Relaxed surfaces of Mg6SbBi2Al3Te6 (P31m)

Miller indices refer to the conventional cell with roughly a = 7.8 Å, c = 11.2 Å. A slab's termination, or an adsorbate's site, needn't be the most stable one. Unless it was free, the lattice is the bulk crystal's, which may come from another functional.

A (10-10) slab (6 Al, 4 Bi, 12 Mg, 2 Sb and 12 Te atoms), relaxed in r2SCAN+rVV10:
36
Lattice="7.7754 0 0 0 11.1735 0 0 0 25.6848" pbc="T T F"
Bi 7.662 2.975 6.963
Te 2.596 6.269 7.012
Te 5.157 10.168 6.975
Mg 4.921 7.574 7.696
Mg 7.484 0.242 7.753
Al 2.257 3.814 7.904
Mg 1.381 7.27 9.305
Mg 3.972 11.089 9.308
Al 6.577 3.61 9.393
Te 6.549 6.322 9.524
Te 1.386 10.038 9.474
Sb 4.017 2.748 9.552
Te 2.655 6.31 11.635
Te 5.247 10.061 11.629
Bi 0.072 2.731 11.68
Al 2.689 3.603 11.737
Mg 5.26 7.297 11.793
Mg 0.098 11.018 11.772
Al 6.576 3.603 13.948
Mg 1.372 7.297 13.892
Mg 3.986 11.018 13.913
Bi 3.96 2.731 14.005
Te 6.543 6.31 14.05
Te 1.36 10.061 14.056
Sb 0.13 2.748 16.133
Te 2.661 6.322 16.161
Te 5.273 10.038 16.211
Al 2.689 3.61 16.292
Mg 5.269 7.27 16.38
Mg 0.084 11.089 16.376
Al 6.145 3.814 17.781
Mg 3.596 0.242 17.931
Mg 1.033 7.574 17.988
Bi 3.774 2.975 18.722
Te 6.484 6.269 18.673
Te 1.27 10.168 18.71

A (2-1-14) slab (15 Al, 10 Bi, 30 Mg, 5 Sb and 30 Te atoms), relaxed in r2SCAN+rVV10 with the first 18 atoms held:
90
Lattice="13.4674 0 0 0 19.1487 0 0 0 23.7038" pbc="T T F"
Te 0 1.678 11.8
Te 4.504 1.699 11.785
Te 8.963 1.699 11.785
Mg 2.245 3.32 11.834
Mg 11.223 3.32 11.834
Al 6.734 9.741 11.828
Te 0 14.441 11.768
Te 4.488 14.442 11.767
Te 8.979 14.442 11.767
Mg 2.239 16.077 11.817
Mg 6.734 16.07 11.822
Mg 11.228 16.077 11.817
Mg 6.734 3.375 11.912
Bi 4.489 8.149 11.892
Bi 8.978 8.149 11.892
Sb 0 8.181 11.937
Al 2.214 9.698 11.858
Al 11.253 9.698 11.858
Te 0 1.545 7.007
Te 4.489 1.559 7.009
Te 8.978 1.559 7.009
Te 0 7.86 7.046
Te 4.519 7.939 7.013
Te 8.949 7.939 7.013
Bi 4.477 14.232 7.167
Bi 8.99 14.232 7.167
Sb 0 14.311 7.27
Mg 2.239 2.926 7.699
Mg 6.734 2.925 7.718
Mg 11.228 2.926 7.699
Mg 2.24 9.218 7.707
Mg 11.228 9.218 7.707
Mg 6.734 9.292 7.801
Al 2.228 15.527 7.985
Al 6.734 15.534 7.956
Al 11.24 15.527 7.985
Mg 0 0.236 9.418
Mg 4.498 0.237 9.411
Mg 8.97 0.237 9.411
Mg 4.491 6.565 9.423
Mg 8.977 6.565 9.423
Te 2.237 4.928 9.542
Te 11.23 4.928 9.542
Mg 0 6.606 9.529
Te 6.734 17.646 9.504
Te 2.246 17.658 9.502
Te 11.221 17.658 9.502
Te 6.734 4.92 9.567
Bi 2.244 11.31 9.633
Bi 11.223 11.31 9.633
Al 4.517 12.841 9.585
Al 8.95 12.841 9.585
Al 0 12.876 9.555
Sb 6.734 11.353 9.687
Te 2.239 11.299 14.041
Te 6.734 11.312 14.031
Te 11.229 11.299 14.041
Te 2.253 17.733 14.027
Te 6.734 17.734 14.027
Te 11.215 17.733 14.027
Bi 2.246 5.042 14.097
Bi 11.221 5.042 14.097
Sb 6.734 5.055 14.14
Al 0 6.598 14.142
Al 4.524 6.548 14.184
Al 8.943 6.548 14.184
Mg 0 12.95 14.187
Mg 4.484 12.946 14.178
Mg 8.984 12.946 14.178
Mg 0 0.293 14.274
Mg 4.493 0.321 14.26
Mg 8.975 0.321 14.26
Mg 2.257 9.132 15.721
Mg 11.211 9.132 15.721
Mg 6.734 9.151 15.718
Al 2.215 2.988 15.876
Al 6.734 3.029 15.857
Al 11.252 2.988 15.876
Mg 2.248 15.72 15.863
Mg 6.734 15.712 15.855
Mg 11.22 15.72 15.863
Te 0 7.862 16.506
Te 4.502 7.853 16.527
Te 8.965 7.853 16.527
Te 4.489 14.342 16.539
Te 8.978 14.342 16.539
Te 0 14.354 16.543
Sb 0 1.778 16.637
Bi 4.488 1.768 16.741
Bi 8.979 1.768 16.741

A (10-13) slab (12 Al, 8 Bi, 24 Mg, 4 Sb and 24 Te atoms), relaxed in r2SCAN+rVV10 with the first 27 atoms held:
72
Lattice="7.7754 0 0 3.8877 23.0853 0 0 0 27.3935" pbc="T T F"
Te 10.368 20.272 11.441
Te 5.201 4.895 11.465
Sb 3.888 12.678 11.623
Al 6.445 13.076 12.343
Mg 5.19 20.754 12.311
Mg 7.775 5.419 12.411
Te 1.287 2.944 12.544
Te 6.479 18.307 12.528
Bi 7.775 10.687 12.662
Mg 3.888 3.408 13.414
Al 2.609 11.138 13.414
Mg 9.068 18.794 13.395
Te 5.175 0.954 13.645
Te 10.367 16.345 13.613
Bi 3.888 8.723 13.748
Mg 7.775 1.444 14.501
Al 6.497 9.121 14.53
Mg 5.181 16.821 14.486
Te 6.481 14.38 14.7
Te 5.201 22.088 14.724
Sb 7.775 6.786 14.883
Al 2.557 7.183 15.602
Mg 9.077 14.861 15.57
Mg 7.775 22.612 15.67
Te 2.591 12.415 15.787
Te 9.063 20.137 15.803
Bi 3.888 4.795 15.921
Bi 3.75 20.534 7.249
Te 9.199 10.635 7.951
Te 2.687 3.064 8.14
Sb 7.848 18.362 8.195
Al 6.07 20.243 8.497
Mg 8.569 13.022 8.845
Te 6.624 0.82 8.976
Te 5.25 8.69 9.04
Bi 3.842 16.404 9.132
Al 10.356 18.883 9.087
Mg 5.134 2.991 9.297
Mg 3.68 10.832 9.511
Mg 1.322 1.426 9.921
Mg 7.694 9.444 10.019
Al 6.339 17.146 10.005
Mg 2.468 4.584 10.295
Te 6.599 22.154 10.376
Te 1.298 6.98 10.523
Bi 7.742 14.835 10.699
Mg 9.23 22.753 11.117
Mg 4.001 7.526 11.167
Al 2.693 15.092 11.215
Al 6.455 5.327 16.743
Mg 5.181 12.854 16.707
Bi 7.862 2.935 16.914
Te 6.557 10.408 16.893
Te 5.034 18.322 16.941
Mg 3.816 21.049 16.939
Mg 7.727 18.31 17.247
Al 2.764 3.211 17.763
Mg 9.179 10.881 17.931
Sb 3.813 0.805 18.081
Te 2.512 8.229 18.088
Te 9.043 16.093 18.124
Al 6.409 1.025 18.287
Mg 5.263 8.428 18.263
Mg 4.031 16.171 18.287
Mg 1.247 5.852 19.053
Te 5.087 13.931 19.244
Al 1.453 1.273 19.268
Te 6.313 6.157 19.271
Mg 7.799 13.891 19.445
Bi 11.513 22.203 19.71
Te 2.364 3.685 20.364
Te 9.218 11.908 20.367
